Relaxed surfaces of CuGaSe2 (I-42d)

Miller indices refer to the conventional cell with roughly a = 5.5 Å, c = 11.0 Å. A slab's termination, or an adsorbate's site, needn't be the most stable one. Unless it was free, the lattice is the bulk crystal's, which may come from another functional.

A (110) slab (6 Cu, 6 Ga and 12 Se atoms), relaxed in r2SCAN+rVV10:
24
Lattice="6.744 0 0 -2.1581 6.3893 0 0 0 23.976" pbc="T T F"
Se 2.315 5.532 6.617
Se -0.01 2.415 7.012
Ga 6.31 0.132 7.589
Cu 2.049 3.461 7.618
Cu 1.52 6.235 8.743
Ga -1.037 3.224 9.022
Se -0.897 5.633 9.014
Se 3.468 2.287 9.067
Se 2.387 5.535 10.912
Cu -2.106 6.382 10.949
Se 0.045 2.383 11.038
Ga 2.349 3.115 11.052
Se -1.034 5.577 12.938
Ga 1.27 6.31 12.924
Cu -1.027 3.188 13.027
Se 3.466 2.341 13.064
Se 2.389 5.481 14.909
Ga 0.042 0.029 14.954
Se 0.182 2.439 14.962
Cu 2.599 3.041 15.233
Cu 3.128 0.267 16.358
Ga 5.231 3.326 16.386
Se -1.089 5.61 16.964
Se 3.394 2.337 17.359

A (101) slab (6 Cu, 6 Ga and 12 Se atoms), relaxed in r2SCAN+rVV10 with the first 10 atoms held:
24
Lattice="5.5612 0 0 -2.7806 6.1441 0 0 0 28.4006" pbc="T T F"
Se 1.39 5.476 11.412
Cu 2.781 3.627 12.029
Se 1.394 1.777 12.649
Cu 0 6.07 13.269
Se -1.39 4.221 13.886
Ga 0 2.369 14.509
Se 4.167 0.518 15.129
Ga 2.781 4.812 15.748
Se 1.39 2.959 16.371
Cu 2.781 1.11 16.988
Se 1.004 4.205 7.313
Cu 2.7 5.51 7.949
Cu 2.473 2.933 8.596
Se 1.488 0.689 8.898
Ga 0.113 4.884 9.419
Se -1.38 3.085 10.164
Ga 0 1.181 10.762
Se -1.378 5.393 17.626
Cu 0.115 3.624 18.313
Se 4.262 1.725 18.767
Ga 2.79 5.927 19.55
Ga 2.4 2.136 20.149
Se 1.302 4.202 20.305
Se 1.404 0.433 21.352

A (102) slab (12 Cu, 12 Ga and 24 Se atoms), relaxed in r2SCAN+rVV10:
48
Lattice="5.5612 0 0 0 15.6134 0 0 0 23.9024" pbc="T T F"
Se 1.337 11.683 6.634
Se 1.302 7.792 6.812
Se 1.439 15.566 6.797
Se 1.364 3.849 6.995
Cu 2.355 9.774 7.526
Cu 2.41 5.888 7.552
Ga 2.367 13.491 7.579
Ga 2.455 1.884 7.692
Ga 0.149 7.833 8.839
Cu 0.352 11.644 8.794
Cu 0.166 15.509 8.846
Se 4.26 9.808 8.943
Ga 0.039 3.988 9.022
Se 4.198 5.9 9.045
Se 4.272 13.573 9.017
Se 4.337 1.867 9.095
Ga 2.874 9.694 10.918
Se 1.431 11.673 10.943
Se 1.482 15.55 10.885
Cu 2.847 1.91 10.974
Se 1.468 3.863 10.98
Cu 2.816 5.85 10.994
Se 1.41 7.78 10.955
Ga 2.903 13.583 11.027
Se 4.19 5.794 12.947
Cu 0.035 7.724 12.908
Se 4.248 9.712 12.923
Cu 0.066 11.664 12.928
Ga 0.122 15.605 12.875
Se 4.212 1.901 12.96
Ga 0.093 3.88 12.985
Se 4.263 13.638 13.018
Se 1.556 11.708 14.807
Se 1.491 0.001 14.886
Se 1.417 7.674 14.858
Ga 2.82 9.586 14.88
Se 1.479 3.766 14.959
Cu 3.133 1.93 15.108
Ga 2.93 5.741 15.063
Cu 2.946 13.678 15.057
Ga 5.236 11.691 16.21
Ga 5.148 0.084 16.324
Cu 5.136 3.8 16.376
Cu 5.19 7.686 16.35
Se 4.145 9.725 16.908
Se 4.083 5.782 17.09
Se 4.219 13.622 17.105
Se 4.117 1.892 17.268

A (001) slab (12 Cu, 12 Ga and 24 Se atoms), relaxed in r2SCAN+rVV10 with the first 20 atoms held:
48
Lattice="7.8647 0 0 0 7.8647 0 0 0 30.5766" pbc="T T F"
Ga 1.966 1.966 12.549
Cu 5.899 1.966 12.549
Cu 1.966 5.899 12.549
Ga 5.899 5.899 12.549
Se 3.935 1.969 13.919
Se 7.862 1.964 13.919
Se 0.003 5.901 13.919
Se 3.93 5.896 13.919
Cu 0 0 15.288
Ga 3.932 0 15.288
Ga 0 3.932 15.288
Cu 3.932 3.932 15.288
Se 1.964 0.003 16.658
Se 1.969 3.93 16.658
Se 5.896 3.935 16.658
Se 5.901 7.862 16.658
Cu 1.966 1.966 18.028
Ga 5.899 1.966 18.028
Ga 1.966 5.899 18.028
Cu 5.899 5.899 18.028
Ga 6.05 2.992 8.23
Se 3.781 5.763 8.223
Se 0.272 1.94 8.287
Cu 6.021 5.489 8.251
Se 0.365 5.941 8.276
Se 3.968 1.957 8.411
Cu 4.061 7.667 9.642
Cu 7.719 4.005 9.708
Ga 0.064 7.814 9.72
Ga 3.67 3.967 9.77
Se 5.948 0.011 11.147
Se 2.074 7.858 11.128
Se 5.752 3.897 11.185
Se 1.768 3.968 11.211
Se 0.001 2.104 19.347
Se 3.939 1.898 19.37
Se 0.018 5.912 19.484
Se 3.906 5.874 19.49
Ga 0.027 0.166 20.759
Ga 3.86 3.824 20.838
Cu 3.871 0 20.869
Cu 7.787 3.913 21
Se 1.992 0.659 22.179
Se 1.904 3.158 22.222
Se 5.975 7.589 22.177
Cu 6.121 1.932 22.421
Se 5.717 4.116 22.391
Ga 7.824 5.725 22.917

A (001) slab (6 Cu, 6 Ga and 12 Se atoms), relaxed in r2SCAN+rVV10:
24
Lattice="5.5612 0 0 0 5.5612 0 0 0 30.5766" pbc="T T F"
Se 1.801 1.579 6.672
Cu 0.438 2.22 8.409
Ga 2.404 0.439 8.509
Se 1.359 4.157 9.667
Se 4.239 1.424 9.762
Cu 2.771 2.816 11.074
Ga 5.556 5.506 11.153
Se 1.426 1.39 12.491
Se 4.122 4.154 12.533
Cu 2.765 0.006 13.904
Ga 0.003 2.76 13.896
Se 4.171 1.351 15.288
Se 1.39 4.183 15.288
Cu 0.016 0.006 16.672
Ga 2.778 2.76 16.68
Se 4.219 4.154 18.043
Se 1.355 1.39 18.086
Ga 2.786 5.506 19.424
Cu 0.009 2.816 19.503
Se 4.103 1.424 20.814
Se 1.422 4.157 20.91
Ga 0.376 0.439 22.067
Cu 2.342 2.22 22.167
Se 0.98 1.579 23.905

A (110) slab (10 Cu, 10 Ga and 20 Se atoms), relaxed in r2SCAN+rVV10 with the first 16 atoms held:
40
Lattice="6.744 0 0 -2.1581 6.3893 0 0 0 31.8407" pbc="T T F"
Ga 3.372 0 12.971
Se 3.407 2.398 12.974
Cu -1.079 3.195 12.971
Se -1.047 5.589 12.969
Ga 0 0 14.937
Se 0.035 2.398 14.935
Cu 2.293 3.195 14.937
Se 2.325 5.589 14.94
Cu 3.372 0 16.903
Se 3.404 2.394 16.901
Ga -1.079 3.195 16.903
Se -1.044 5.593 16.906
Cu 0 0 18.87
Se 0.032 2.394 18.872
Ga 2.293 3.195 18.87
Se 2.328 5.593 18.867
Se 2.256 5.582 6.619
Se -0.066 2.439 6.985
Ga 6.265 0.159 7.59
Cu 1.983 3.499 7.58
Cu 1.474 6.267 8.758
Se 3.41 2.326 9.017
Ga -1.093 3.251 8.995
Se -0.948 5.658 9.025
Se 2.329 5.586 10.946
Se -0.005 2.396 11.002
Ga 2.28 3.165 10.984
Cu -2.146 6.388 10.977
Se -1.084 5.59 20.838
Se 3.409 2.392 20.895
Cu -1.067 3.193 20.864
Ga 1.201 6.359 20.857
Ga -0.014 0.056 22.846
Se 0.131 2.463 22.816
Se 2.331 5.521 22.823
Cu 2.554 3.073 23.083
Cu 3.062 0.304 24.26
Ga 5.186 3.354 24.251
Se -1.145 5.634 24.855
Se 3.335 2.387 25.222
